Relaxed structures: Y6Ru5Ag

Films of Y6Ru5Ag with (001) faces were cut to different thicknesses. Each has the bulk's composition, and bare surfaces. Indices refer to the conventional cell of the ordered crystal (Immm). On the cubic axes of the simpler crystal in which Ru and Ag aren't told apart, (001) is of the type {110}. The in-plane lattice was held at the bulk's, and all atoms relaxed.

Y6Ru5Ag (Immm), relaxed in PBEsol:
{"group": "Immm", "cell": {"a": 4.798, "b": 6.8, "c": 14.313}, "sites": [["Ag", "2c", 0, 0, 0.5], ["Ru", "2b", 0, 0.5, 0.5], ["Ru", "4i", 0, 0, 0.1659], ["Ru", "4j", 0, 0.5, 0.1651], ["Y", "4g", 0, 0.2392, 0], ["Y", "8l", 0, 0.2557, 0.3292]]}

The (001) surface of Y6Ru5Ag (Immm), 7.2 Å film, relaxed in r2SCAN:
12
Lattice="6.8847 0 0 0 4.8488 0 0 0 17.8894" pbc="T T F"
Y 1.756 0 6.418
Y 5.128 0 6.418
Ru 0 2.424 6.7
Ru 3.442 2.424 6.69
Ag 0 0 8.945
Ru 3.442 0 8.945
Y 1.767 2.424 8.945
Y 5.118 2.424 8.945
Ru 0 2.424 11.189
Ru 3.442 2.424 11.199
Y 1.756 0 11.471
Y 5.128 0 11.471

The (001) surface of Y6Ru5Ag (Immm), 7.2 Å film, relaxed in PBEsol:
12
Lattice="6.7999 0 0 0 4.7979 0 0 0 17.8894" pbc="T T F"
Y 1.737 0 6.433
Y 5.063 0 6.433
Ru 3.4 2.399 6.736
Ru 0 2.399 6.754
Ag 0 0 8.945
Ru 3.4 0 8.945
Y 1.747 2.399 8.945
Y 5.053 2.399 8.945
Ru 0 2.399 11.135
Ru 3.4 2.399 11.153
Y 1.737 0 11.457
Y 5.063 0 11.457

The (001) surface of Y6Ru5Ag (Immm), 14.3 Å film, relaxed in r2SCAN:
24
Lattice="6.8847 0 0 0 4.8488 0 0 0 25.0467" pbc="T T F"
Y 1.765 0 6.395
Y 5.12 0 6.395
Ru 0 2.424 6.74
Ru 3.442 2.424 6.669
Ru 3.442 0 8.844
Ag 0 0 8.861
Y 1.789 2.424 8.924
Y 5.096 2.424 8.924
Ru 0 2.424 11.322
Ru 3.442 2.424 11.319
Y 1.761 0 11.379
Y 5.123 0 11.379
Ru 0 0 13.727
Ru 3.442 0 13.725
Y 1.681 2.424 13.667
Y 5.204 2.424 13.667
Y 1.653 0 16.122
Y 5.231 0 16.122
Ru 0 2.424 16.203
Ag 3.442 2.424 16.186
Ru 3.442 0 18.306
Ru 0 0 18.378
Y 1.677 2.424 18.652
Y 5.207 2.424 18.652

The (001) surface of Y6Ru5Ag (Immm), 14.3 Å film, relaxed in PBEsol:
24
Lattice="6.7999 0 0 0 4.7979 0 0 0 25.0467" pbc="T T F"
Y 1.745 0 6.446
Y 5.055 0 6.446
Ru 0 2.399 6.815
Ru 3.4 2.399 6.754
Ag 0 0 8.882
Ru 3.4 0 8.865
Y 1.763 2.399 8.969
Y 5.037 2.399 8.969
Ru 0 2.399 11.334
Ru 3.4 2.399 11.336
Y 1.736 0 11.385
Y 5.064 0 11.385
Ru 0 0 13.711
Ru 3.4 0 13.713
Y 1.664 2.399 13.661
Y 5.136 2.399 13.661
Y 1.637 0 16.078
Y 5.163 0 16.078
Ru 0 2.399 16.181
Ag 3.4 2.399 16.164
Ru 3.4 0 18.232
Ru 0 0 18.293
Y 1.655 2.399 18.601
Y 5.145 2.399 18.601

The (001) surface of Y6Ru5Ag (Immm), 21.5 Å film, relaxed in r2SCAN:
36
Lattice="6.8847 0 0 0 4.8488 0 0 0 32.2041" pbc="T T F"
Y 1.764 0 6.361
Y 5.121 0 6.361
Ru 3.442 2.424 6.631
Ru 0 2.424 6.7
Ag 0 0 8.824
Ru 3.442 0 8.806
Y 1.79 2.424 8.887
Y 5.095 2.424 8.887
Y 1.763 0 11.346
Y 5.122 0 11.346
Ru 0 2.424 11.291
Ru 3.442 2.424 11.289
Y 1.681 2.424 13.636
Y 5.203 2.424 13.636
Ru 0 0 13.714
Ru 3.442 0 13.719
Y 1.646 0 16.102
Y 5.239 0 16.102
Ru 0 2.424 16.102
Ag 3.442 2.424 16.102
Ru 0 0 18.49
Ru 3.442 0 18.485
Y 1.681 2.424 18.568
Y 5.203 2.424 18.568
Y 1.763 0 20.858
Y 5.122 0 20.858
Ru 0 2.424 20.913
Ru 3.442 2.424 20.915
Y 1.79 2.424 23.317
Y 5.095 2.424 23.317
Ag 0 0 23.38
Ru 3.442 0 23.398
Ru 0 2.424 25.505
Ru 3.442 2.424 25.573
Y 1.764 0 25.844
Y 5.121 0 25.844

The (001) surface of Y6Ru5Ag (Immm), 21.5 Å film, relaxed in PBEsol:
36
Lattice="6.7999 0 0 0 4.7979 0 0 0 32.2041" pbc="T T F"
Y 1.743 0 6.448
Y 5.057 0 6.448
Ru 0 2.399 6.816
Ru 3.4 2.399 6.757
Ag 0 0 8.884
Ru 3.4 0 8.868
Y 1.764 2.399 8.971
Y 5.036 2.399 8.971
Ru 0 2.399 11.341
Ru 3.4 2.399 11.345
Y 1.738 0 11.392
Y 5.062 0 11.392
Ru 0 0 13.738
Ru 3.4 0 13.745
Y 1.662 2.399 13.665
Y 5.138 2.399 13.665
Y 1.629 0 16.102
Y 5.171 0 16.102
Ru 0 2.399 16.102
Ag 3.4 2.399 16.102
Ru 0 0 18.466
Ru 3.4 0 18.459
Y 1.662 2.399 18.539
Y 5.138 2.399 18.539
Y 1.738 0 20.812
Y 5.062 0 20.812
Ru 0 2.399 20.863
Ru 3.4 2.399 20.859
Y 1.764 2.399 23.233
Y 5.036 2.399 23.233
Ag 0 0 23.32
Ru 3.4 0 23.336
Ru 0 2.399 25.388
Ru 3.4 2.399 25.447
Y 1.743 0 25.757
Y 5.057 0 25.757
